Relaxed structures: Mg2C3

In Mg2C3, every C atom was replaced by B, Si or Ge. Each began in the structure of Mg2C3, and the atoms and the lattice relaxed within its symmetry.

Mg2C3 (C2/m), relaxed in r2SCAN (our DFT code):
{"group": "C2/m", "cell": {"a": 4.774, "b": 4.678, "c": 5.011, "beta": 104.3}, "sites": [["C", "2a", 0, 0, 0], ["C", "4i", 0.1958, 0, 0.2385], ["Mg", "4i", 0.1917, 0.5, 0.3016]]}

Mg2C3 (C2/m), relaxed in BLYP (VASP):
{"group": "C2/m", "cell": {"a": 4.799, "b": 4.734, "c": 5.154, "beta": 105.41}, "sites": [["C", "2a", 0, 0, 0], ["C", "4i", 0.1898, 0, 0.2407], ["Mg", "4i", 0.1901, 0.5, 0.3081]]}

Mg2C3 (C2/m), relaxed in rSCAN (VASP):
{"group": "C2/m", "cell": {"a": 4.75, "b": 4.664, "c": 5.003, "beta": 104.25}, "sites": [["C", "2a", 0, 0, 0], ["C", "4i", 0.1954, 0, 0.239], ["Mg", "4i", 0.192, 0.5, 0.3022]]}

Mg2C3 (C2/m), relaxed in HISS (our DFT code):
{"group": "C2/m", "cell": {"a": 4.765, "b": 4.657, "c": 5.002, "beta": 104.61}, "sites": [["C", "2a", 0, 0, 0], ["C", "4i", 0.1942, 0, 0.2375], ["Mg", "4i", 0.1904, 0.5, 0.3025]]}

Mg2C3 (C2/m), relaxed in LDA (SIESTA):
{"group": "C2/m", "cell": {"a": 4.759, "b": 4.613, "c": 5.006, "beta": 103.84}, "sites": [["C", "2a", 0, 0, 0], ["C", "4i", 0.1998, 0, 0.241], ["Mg", "4i", 0.1923, 0.5, 0.3011]]}

Mg2B3 (C2/m), unstable to distortion according to a learned potential, relaxed in PBEsol (our DFT code) (doubtful: the cell's symmetry or starting geometry may have kept it from a lower structure):
{"group": "C2/m", "cell": {"a": 5.041, "b": 4.953, "c": 5.323, "beta": 95.8}, "sites": [["B", "2a", 0, 0, 0], ["B", "4i", 0.1963, 0, 0.2475], ["Mg", "4i", 0.1837, 0.5, 0.3028]]}

Mg2B3 (C2/m), unstable to distortion according to a learned potential, relaxed in BLYP (VASP) (doubtful: the cell's symmetry or starting geometry may have kept it from a lower structure):
{"group": "C2/m", "cell": {"a": 5.125, "b": 5.259, "c": 5.264, "beta": 96.34}, "sites": [["B", "2a", 0, 0, 0], ["B", "4i", 0.1936, 0, 0.2475], ["Mg", "4i", 0.1811, 0.5, 0.3014]]}

Mg2B3 (C2/m), unstable to distortion according to a learned potential, relaxed in rSCAN (VASP) (doubtful: the cell's symmetry or starting geometry may have kept it from a lower structure):
{"group": "C2/m", "cell": {"a": 5.045, "b": 5.031, "c": 5.289, "beta": 96.01}, "sites": [["B", "2a", 0, 0, 0], ["B", "4i", 0.1924, 0, 0.249], ["Mg", "4i", 0.1821, 0.5, 0.3017]]}

Mg2B3 (C2/m), unstable to distortion according to a learned potential, relaxed in HSE06 (our DFT code) (doubtful: the cell's symmetry or starting geometry may have kept it from a lower structure):
{"group": "C2/m", "cell": {"a": 5.192, "b": 5.156, "c": 5.093, "beta": 95.41}, "sites": [["B", "2a", 0, 0, 0], ["B", "4i", 0.1938, 0, 0.2505], ["Mg", "4i", 0.1731, 0.5, 0.2904]]}

Mg2Ge3 (C2/m), relaxed in PBEsol (our DFT code):
{"group": "C2/m", "cell": {"a": 4.838, "b": 4.839, "c": 8.459, "beta": 106.43}, "sites": [["Ge", "2a", 0, 0, 0], ["Ge", "4i", 0.2112, 0, 0.4221], ["Mg", "4i", 0.1044, 0.5, 0.209]]}

Mg2Ge3 (C2/m), relaxed in rSCAN (VASP):
{"group": "C2/m", "cell": {"a": 4.848, "b": 4.847, "c": 8.502, "beta": 106.28}, "sites": [["Ge", "2a", 0, 0, 0], ["Ge", "4i", 0.2119, 0, 0.4234], ["Mg", "4i", 0.1045, 0.5, 0.2093]]}

Mg2Ge3 (C2/m), relaxed in HISS (our DFT code):
{"group": "C2/m", "cell": {"a": 4.841, "b": 4.835, "c": 8.583, "beta": 106.01}, "sites": [["Ge", "2a", 0, 0, 0], ["Ge", "4i", 0.2142, 0, 0.4275], ["Mg", "4i", 0.1048, 0.5, 0.2092]]}

Mg2Ge3 (C2/m), relaxed in HSE06 (our DFT code):
{"group": "C2/m", "cell": {"a": 4.861, "b": 4.853, "c": 8.557, "beta": 106.16}, "sites": [["Ge", "2a", 0, 0, 0], ["Ge", "4i", 0.2128, 0, 0.425], ["Mg", "4i", 0.1046, 0.5, 0.2091]]}

Mg2B3 (C2/m), held on the lattice of Mg2C3, relaxed in r2SCAN (our DFT code) (doubtful: a control may not isolate what it is meant to, or may not be quite as described):
{"group": "C2/m", "cell": {"a": 4.773, "b": 4.678, "c": 5.012, "beta": 104.32}, "sites": [["B", "2a", 0, 0, 0], ["B", "4i", 0.0385, 0, 0.3469], ["Mg", "4i", 0.0382, 0.5, 0.2573]]}

Mg2B3 (C2/m), held on the lattice of Mg2C3, relaxed in PBEsol (our DFT code) (doubtful: a control may not isolate what it is meant to, or may not be quite as described):
{"group": "C2/m", "cell": {"a": 4.797, "b": 4.655, "c": 4.979, "beta": 104.03}, "sites": [["B", "2a", 0, 0, 0], ["B", "4i", 0.0385, 0, 0.3463], ["Mg", "4i", 0.0415, 0.5, 0.2577]]}

Mg2B3 (C2/m), held on the lattice of Mg2C3, relaxed in BLYP (VASP) (doubtful: a control may not isolate what it is meant to, or may not be quite as described):
{"group": "C2/m", "cell": {"a": 4.798, "b": 4.732, "c": 5.16, "beta": 105.46}, "sites": [["B", "2a", 0, 0, 0], ["B", "4i", 0.034, 0, 0.3457], ["Mg", "4i", 0.0287, 0.5, 0.256]]}

Mg2B3 (C2/m), held on the lattice of Mg2C3, relaxed in rSCAN (VASP) (doubtful: a control may not isolate what it is meant to, or may not be quite as described):
{"group": "C2/m", "cell": {"a": 4.751, "b": 4.664, "c": 5.003, "beta": 104.26}, "sites": [["B", "2a", 0, 0, 0], ["B", "4i", 0.0384, 0, 0.3467], ["Mg", "4i", 0.0376, 0.5, 0.2571]]}

Mg2B3 (C2/m), held on the lattice of Mg2C3, relaxed in HSE06 (our DFT code) (doubtful: a control may not isolate what it is meant to, or may not be quite as described):
{"group": "C2/m", "cell": {"a": 4.784, "b": 4.665, "c": 5.008, "beta": 104.52}, "sites": [["B", "2a", 0, 0, 0], ["B", "4i", 0.0349, 0, 0.3462], ["Mg", "4i", 0.0352, 0.5, 0.2567]]}

Mg2B3 (C2/m), held on the lattice of Mg2C3, relaxed in LDA (SIESTA) (doubtful: a control may not isolate what it is meant to, or may not be quite as described):
{"group": "C2/m", "cell": {"a": 4.759, "b": 4.612, "c": 5.006, "beta": 103.84}, "sites": [["B", "2a", 0, 0, 0], ["B", "4i", 0.0405, 0, 0.3465], ["Mg", "4i", 0.0401, 0.5, 0.2568]]}
